Relaxed structures: P6322 Ni3N(11-21) on Pnma BaBr2(001)

2 cells of Ni3N(11-21) on 2 of BaBr2(001), with [1-100] along [100]; the film is strained by +4.1% and +2.8% in the plane and −2.8% along its normal. The learned potential PET-MAD placed the film on the substrate, for up to three pairs of terminations. DFT then relaxed up to 6 Å on each side of the interface, with the rest of the substrate held and the rest of the film rigid, and the same atoms of each slab alone.

The interface (16 Ba, 32 Br, 24 N and 72 Ni atoms), relaxed in r2SCAN+rVV10:
144
Lattice="0 8.2412 0 -9.8784 0 0 0 0 44.8" pbc="T T F"
Br -6.178 8.108 6.973
Br -1.239 8.108 6.973
Br -8.65 2.95 7.744
Br -3.711 2.95 7.744
Ba -8.649 6.218 7.73
Ba -3.71 6.218 7.73
Br -6.177 5.208 9.432
Br -1.238 5.208 9.432
Ba -6.186 2.001 9.71
Ba -1.247 2.001 9.71
Br -8.649 8 10.405
Br -3.71 8 10.405
Br -8.644 3.889 11.954
Br -3.704 3.889 11.954
Ba -6.174 6.171 12.47
Ba -1.235 6.171 12.47
Br -6.174 1.186 12.955
Br -1.235 1.186 12.955
Br -8.644 7.056 14.34
Br -3.704 7.056 14.34
Ba -8.644 2.07 14.825
Ba -3.704 2.07 14.825
Br -6.174 4.352 15.34
Br -1.235 4.352 15.34
Br -6.174 0.231 16.916
Br -1.235 0.231 16.916
Ba -8.644 6.19 17.432
Ba -3.704 6.19 17.432
Br -8.644 2.935 17.917
Br -3.704 2.935 17.917
Br -6.174 5.306 19.302
Br -1.235 5.306 19.302
Ba -6.174 2.051 19.787
Ba -1.235 2.051 19.787
Br -8.644 8.01 20.302
Br -3.704 8.01 20.302
Br -3.69 3.841 21.766
Br -8.671 4.217 22.007
Ba -6.077 6.255 22.347
Ba -1.301 6.31 22.399
Br -6.403 1.155 22.902
Br -1.065 1.258 22.908
Br -3.711 7.092 24.228
Ba -3.755 1.977 24.66
Ba -8.61 2.52 24.854
Br -5.942 4.347 24.96
Br -1.652 4.415 25.234
Br -8.935 7.532 25.379
Ni -5.558 3.788 27.339
Ni -0.459 5.278 27.348
Ni -0.553 8.026 27.296
Ni -5.48 1.237 27.429
N -9.019 3.948 27.414
Ni -5.48 6.911 27.41
N -4.18 8.213 27.371
Ni -0.496 2.675 27.465
Ni -2.688 4.021 27.533
Ni -7.821 8.049 27.531
Ni -2.843 1.223 27.66
Ni -7.774 5.269 27.697
Ni -2.889 6.905 27.684
Ni -7.776 2.641 27.839
N -1.112 1.186 28.317
N -6.02 5.366 28.263
Ni -4.327 5.337 29.059
Ni -9.309 1.18 29.189
Ni -4.363 2.654 29.185
Ni -9.319 6.731 29.176
Ni -9.348 4 29.272
N -3.015 3.992 29.286
N -7.963 8.09 29.314
Ni -4.364 8.103 29.273
Ni -6.684 1.22 29.519
Ni -6.565 4.029 29.53
Ni -1.739 5.407 29.476
Ni -6.677 6.725 29.531
Ni -1.692 8.086 29.508
Ni -1.757 2.602 29.56
N -4.974 1.284 30.329
N -0.053 5.408 30.343
Ni -3.276 1.234 31.122
Ni -8.223 2.631 31.108
Ni -3.3 4.018 31.126
Ni -8.212 5.353 31.119
Ni -3.284 6.746 31.116
Ni -8.239 8.111 31.151
N -6.897 3.997 31.303
N -1.967 8.115 31.299
Ni -0.657 3.987 31.418
Ni -5.589 8.103 31.417
Ni -0.648 1.232 31.468
Ni -5.584 2.636 31.476
Ni -5.572 5.368 31.456
Ni -0.651 6.757 31.481
N -8.816 1.271 32.263
N -3.877 5.391 32.263
Ni -2.203 2.633 33.044
Ni -7.142 6.753 33.044
Ni -7.128 1.234 33.064
Ni -7.154 3.973 33.102
Ni -2.188 5.354 33.064
Ni -2.215 8.094 33.102
N -0.876 3.986 33.229
N -5.816 8.107 33.229
Ni -4.511 1.24 33.388
Ni -9.434 2.627 33.409
Ni -4.48 3.99 33.366
Ni -9.451 5.36 33.388
Ni -4.494 6.748 33.409
Ni -9.419 8.111 33.366
N -2.805 1.268 34.178
N -7.744 5.388 34.178
Ni -1.094 1.235 34.969
Ni -6.043 2.602 34.984
Ni -1.141 4.006 35.02
Ni -6.033 5.356 34.969
Ni -1.104 6.723 34.984
Ni -6.081 8.127 35.02
N -4.741 3.978 35.185
N -9.68 8.099 35.185
Ni -3.446 2.604 35.331
Ni -8.367 4.023 35.298
Ni -8.385 6.725 35.331
Ni -3.427 8.143 35.298
Ni -8.38 1.24 35.372
Ni -3.44 5.36 35.372
N -6.694 1.255 36.278
N -1.754 5.376 36.278
Ni -4.956 1.213 36.924
Ni -0.017 5.333 36.924
Ni -0.049 2.714 36.999
Ni -4.933 3.985 37.009
Ni -4.988 6.835 36.999
Ni -9.872 8.106 37.009
Ni -7.297 2.761 37.121
Ni -2.337 3.854 37.093
Ni -2.358 6.882 37.121
Ni -7.276 7.974 37.093
N -8.587 4.067 37.173
N -3.648 8.188 37.173
Ni -2.311 1.259 37.264
Ni -7.25 5.38 37.264
N -0.649 1.277 37.815
N -5.588 5.398 37.815

The strained slab of P6322 Ni3N(11-21) alone (24 N and 72 Ni atoms), relaxed in r2SCAN+rVV10:
96
Lattice="0 8.2412 0 -9.8784 0 0 0 0 24" pbc="T T F"
Ni -5.458 1.202 6.817
Ni -0.535 2.771 6.809
N -9.092 4.046 6.765
Ni -0.519 5.322 6.817
Ni -5.475 6.893 6.809
N -4.153 8.167 6.765
Ni -5.492 3.774 6.855
Ni -0.553 7.895 6.855
Ni -2.843 1.201 7.01
Ni -2.766 4.037 7.004
Ni -7.782 5.321 7.01
Ni -7.705 8.161 7.004
Ni -7.811 2.73 7.108
Ni -2.872 6.852 7.108
N -1.101 1.217 7.617
N -6.04 5.338 7.617
Ni -9.306 1.229 8.525
Ni -4.366 5.35 8.524
Ni -4.354 2.624 8.617
Ni -9.293 6.744 8.616
Ni -9.325 3.988 8.673
N -3.033 3.994 8.741
N -7.972 8.115 8.741
Ni -4.386 8.108 8.673
Ni -6.691 1.29 8.898
Ni -1.751 2.607 8.934
Ni -6.669 4.033 8.929
Ni -1.752 5.41 8.898
Ni -6.691 6.728 8.934
Ni -1.73 8.154 8.929
N -4.993 1.276 9.747
N -0.054 5.397 9.747
Ni -3.291 1.247 10.541
Ni -8.244 2.637 10.523
Ni -8.23 5.367 10.54
Ni -3.304 6.757 10.523
Ni -3.314 4.015 10.56
Ni -8.253 8.135 10.56
N -6.915 4.008 10.713
N -1.976 8.129 10.713
Ni -0.672 3.986 10.826
Ni -5.612 8.106 10.826
Ni -0.659 1.253 10.862
Ni -5.61 2.643 10.879
Ni -5.598 5.374 10.862
Ni -0.671 6.764 10.878
N -8.842 1.283 11.674
N -3.903 5.404 11.674
Ni -7.154 1.247 12.475
Ni -2.228 2.646 12.456
Ni -7.18 3.986 12.513
Ni -2.214 5.367 12.475
Ni -7.168 6.766 12.456
Ni -2.241 8.107 12.513
N -0.902 3.999 12.641
N -5.841 8.12 12.641
Ni -4.537 1.252 12.799
Ni -9.459 2.64 12.821
Ni -4.506 4.003 12.777
Ni -9.476 5.373 12.799
Ni -4.52 6.761 12.821
Ni -9.445 8.123 12.777
N -2.83 1.28 13.59
N -7.77 5.401 13.59
Ni -1.119 1.248 14.381
Ni -6.069 2.615 14.395
Ni -1.167 4.019 14.431
Ni -6.059 5.369 14.381
Ni -1.13 6.735 14.395
Ni -6.106 8.139 14.431
N -4.767 3.991 14.596
N -9.706 8.112 14.596
Ni -3.472 2.617 14.742
Ni -8.392 4.035 14.71
Ni -8.411 6.737 14.742
Ni -3.453 8.156 14.71
Ni -8.405 1.252 14.783
Ni -3.466 5.373 14.783
N -6.719 1.268 15.689
N -1.78 5.388 15.689
Ni -4.982 1.226 16.336
Ni -0.043 5.346 16.336
Ni -0.075 2.727 16.411
Ni -4.958 3.998 16.42
Ni -5.014 6.847 16.411
Ni -0.019 8.118 16.42
Ni -7.323 2.774 16.533
Ni -2.363 3.866 16.504
Ni -2.384 6.894 16.533
Ni -7.302 7.987 16.504
N -8.613 4.08 16.585
N -3.674 8.201 16.585
Ni -2.337 1.272 16.675
Ni -7.276 5.392 16.675
N -0.675 1.29 17.227
N -5.614 5.411 17.227

The interface (16 Ba, 32 Br, 24 N and 72 Ni atoms), relaxed in r2SCAN+rVV10:
144
Lattice="0 8.2412 0 -9.8784 0 0 0 0 44.8" pbc="T T F"
Br -6.178 8.108 7.193
Br -1.239 8.108 7.193
Br -8.65 2.95 7.964
Br -3.711 2.95 7.964
Ba -8.649 6.218 7.95
Ba -3.71 6.218 7.95
Br -6.177 5.208 9.652
Br -1.238 5.208 9.652
Ba -6.186 2.001 9.931
Ba -1.247 2.001 9.931
Br -8.649 8 10.626
Br -3.71 8 10.626
Br -8.644 3.889 12.175
Br -3.704 3.889 12.175
Ba -6.174 6.171 12.69
Ba -1.235 6.171 12.69
Br -6.174 1.186 13.175
Br -1.235 1.186 13.175
Br -8.644 7.056 14.56
Br -3.704 7.056 14.56
Ba -8.644 2.07 15.045
Ba -3.704 2.07 15.045
Br -6.174 4.352 15.561
Br -1.235 4.352 15.561
Br -6.174 0.231 17.137
Br -1.235 0.231 17.137
Ba -8.644 6.19 17.652
Ba -3.704 6.19 17.652
Br -8.644 2.935 18.137
Br -3.704 2.935 18.137
Br -6.174 5.306 19.522
Br -1.235 5.306 19.522
Ba -6.174 2.051 20.007
Ba -1.235 2.051 20.007
Br -8.644 8.01 20.523
Br -3.704 8.01 20.523
Br -8.656 3.842 21.949
Br -3.6 4.135 22.22
Ba -1.091 6.21 22.602
Ba -6.116 6.275 22.644
Br -5.948 1.214 23.054
Br -1.487 1.101 23.167
Br -8.588 7.037 24.456
Ba -8.607 1.968 24.695
Ba -3.739 2.403 25.115
Br -6.297 4.347 25.224
Br -0.923 4.244 25.489
Br -4.24 7.393 25.598
N -7.524 1.76 27.074
Ni -0.717 5.928 27.568
Ni -1.033 3.144 27.669
Ni -5.896 4.352 27.727
Ni -0.858 0.3 27.806
Ni -5.926 1.68 27.792
N -4.597 2.935 27.811
N -9.384 7.285 27.792
Ni -5.878 7.377 27.771
N -2.424 5.722 27.904
Ni -3.321 7.331 27.911
Ni -8.135 0.368 28.001
Ni -8.207 3.128 27.989
Ni -3.384 4.298 28.133
Ni -8.133 5.974 28.079
Ni -3.214 1.739 28.156
N -6.404 5.875 28.666
N -1.47 1.745 28.753
Ni -9.687 1.803 29.604
Ni -9.68 4.517 29.596
Ni -4.764 5.891 29.58
Ni -4.783 0.385 29.667
Ni -4.848 3.09 29.671
Ni -2.076 5.858 29.745
Ni -9.694 7.249 29.653
N -8.376 3.168 29.793
N -3.47 7.313 29.76
Ni -2.062 3.133 29.938
Ni -7.05 4.526 29.924
Ni -6.997 7.28 29.922
Ni -2.122 0.358 29.969
Ni -7.111 1.775 30.038
N -5.389 1.736 30.822
N -0.409 5.854 30.759
Ni -3.657 4.489 31.543
Ni -8.593 5.884 31.55
Ni -8.619 0.35 31.565
Ni -3.659 1.778 31.559
Ni -8.635 3.149 31.607
Ni -3.675 7.211 31.568
N -2.339 3.131 31.724
N -7.281 7.236 31.713
Ni -1.049 7.227 31.836
Ni -5.973 0.35 31.93
Ni -1.028 1.759 31.889
Ni -5.976 3.18 31.852
Ni -1.025 4.5 31.894
Ni -5.962 5.878 31.885
N -9.204 1.722 32.696
N -4.265 5.843 32.696
Ni -2.59 0.363 33.471
Ni -7.521 1.757 33.505
Ni -2.593 3.135 33.534
Ni -7.529 4.484 33.471
Ni -2.581 5.878 33.505
Ni -7.532 7.256 33.534
N -6.205 3.125 33.657
N -1.265 7.246 33.657
Ni -9.824 0.368 33.844
Ni -4.901 1.752 33.82
Ni -9.815 3.116 33.805
Ni -4.885 4.488 33.844
Ni -9.84 5.872 33.82
Ni -4.875 7.236 33.805
N -3.192 1.724 34.609
N -8.131 5.845 34.609
Ni -6.436 0.408 35.416
Ni -1.488 1.718 35.448
Ni -6.482 3.11 35.441
Ni -1.496 4.528 35.416
Ni -6.428 5.838 35.448
Ni -1.543 7.23 35.441
N -0.219 3.128 35.625
N -5.158 7.249 35.625
Ni -3.804 3.113 35.703
Ni -8.743 7.234 35.703
Ni -3.845 0.387 35.759
Ni -8.769 1.773 35.842
Ni -8.784 4.507 35.759
Ni -3.83 5.893 35.842
N -7.079 1.773 36.734
N -2.139 5.893 36.734
Ni -0.398 0.271 37.266
Ni -5.337 4.391 37.266
Ni -5.334 1.788 37.356
Ni -0.484 3.083 37.369
Ni -0.395 5.909 37.356
Ni -5.423 7.203 37.369
Ni -7.63 3.343 37.51
Ni -2.691 7.464 37.51
Ni -7.664 0.243 37.553
Ni -2.727 1.78 37.562
N -4.034 3.079 37.591
Ni -2.725 4.364 37.553
Ni -7.666 5.9 37.562
N -8.974 7.2 37.591

The strained slab of P6322 Ni3N(11-21) alone (24 N and 72 Ni atoms), relaxed in r2SCAN+rVV10:
96
Lattice="0 8.2412 0 -9.8784 0 0 0 0 24" pbc="T T F"
N -7.542 1.737 6.776
N -2.603 5.858 6.776
Ni -5.904 1.755 7.362
N -4.553 3.049 7.422
Ni -0.965 5.876 7.362
N -9.492 7.17 7.422
Ni -0.902 0.24 7.463
Ni -0.919 3.268 7.516
Ni -5.841 4.36 7.463
Ni -5.859 7.389 7.516
Ni -8.154 0.297 7.562
Ni -8.22 3.129 7.584
Ni -3.215 4.418 7.562
Ni -3.28 7.25 7.584
Ni -3.243 1.803 7.694
Ni -8.182 5.924 7.694
N -1.503 1.747 8.316
N -6.442 5.868 8.316
Ni -9.693 1.748 9.222
Ni -4.754 5.869 9.222
Ni -4.753 0.396 9.268
Ni -4.751 3.139 9.301
Ni -9.692 4.517 9.268
Ni -9.69 7.259 9.301
N -8.396 3.14 9.409
N -3.457 7.261 9.409
Ni -2.153 0.393 9.575
Ni -7.092 1.774 9.613
Ni -2.138 3.138 9.57
Ni -7.092 4.513 9.575
Ni -2.152 5.894 9.613
Ni -7.077 7.259 9.57
N -5.382 1.75 10.405
N -0.443 5.871 10.405
Ni -8.62 0.374 11.204
Ni -3.681 1.77 11.197
Ni -8.65 3.138 11.225
Ni -3.681 4.494 11.204
Ni -8.62 5.89 11.197
Ni -3.711 7.259 11.225
N -2.36 3.132 11.356
N -7.299 7.252 11.356
Ni -5.98 0.37 11.534
Ni -1.044 1.77 11.511
Ni -5.992 3.162 11.474
Ni -1.041 4.49 11.534
Ni -5.983 5.891 11.511
Ni -1.053 7.282 11.474
N -9.226 1.736 12.329
N -4.287 5.856 12.329
Ni -2.612 0.377 13.104
Ni -7.543 1.77 13.138
Ni -7.551 4.497 13.104
Ni -2.604 5.891 13.138
Ni -2.615 3.148 13.167
Ni -7.554 7.269 13.167
N -6.227 3.139 13.29
N -1.288 7.259 13.29
Ni -9.837 3.129 13.438
Ni -4.898 7.25 13.438
Ni -9.847 0.381 13.477
Ni -4.923 1.765 13.453
Ni -4.907 4.502 13.477
Ni -9.862 5.886 13.453
N -3.214 1.737 14.242
N -8.153 5.858 14.242
Ni -6.458 0.421 15.049
Ni -1.519 4.541 15.049
Ni -1.511 1.731 15.082
Ni -6.504 3.123 15.075
Ni -6.45 5.851 15.082
Ni -1.565 7.243 15.075
Ni -3.826 3.126 15.336
N -0.241 3.142 15.258
Ni -8.765 7.247 15.336
N -5.18 7.262 15.258
Ni -3.867 0.4 15.393
Ni -8.807 4.521 15.393
Ni -8.791 1.786 15.476
Ni -3.852 5.906 15.476
N -7.101 1.786 16.368
N -2.162 5.906 16.368
Ni -0.42 0.284 16.899
Ni -5.359 4.405 16.899
Ni -5.357 1.802 16.99
Ni -0.506 3.096 17.002
Ni -0.417 5.922 16.99
Ni -5.445 7.217 17.002
Ni -7.652 3.356 17.143
Ni -2.713 7.477 17.143
Ni -7.686 0.257 17.186
Ni -2.749 1.793 17.195
N -4.057 3.093 17.224
Ni -2.747 4.377 17.186
Ni -7.688 5.914 17.195
N -8.996 7.213 17.224
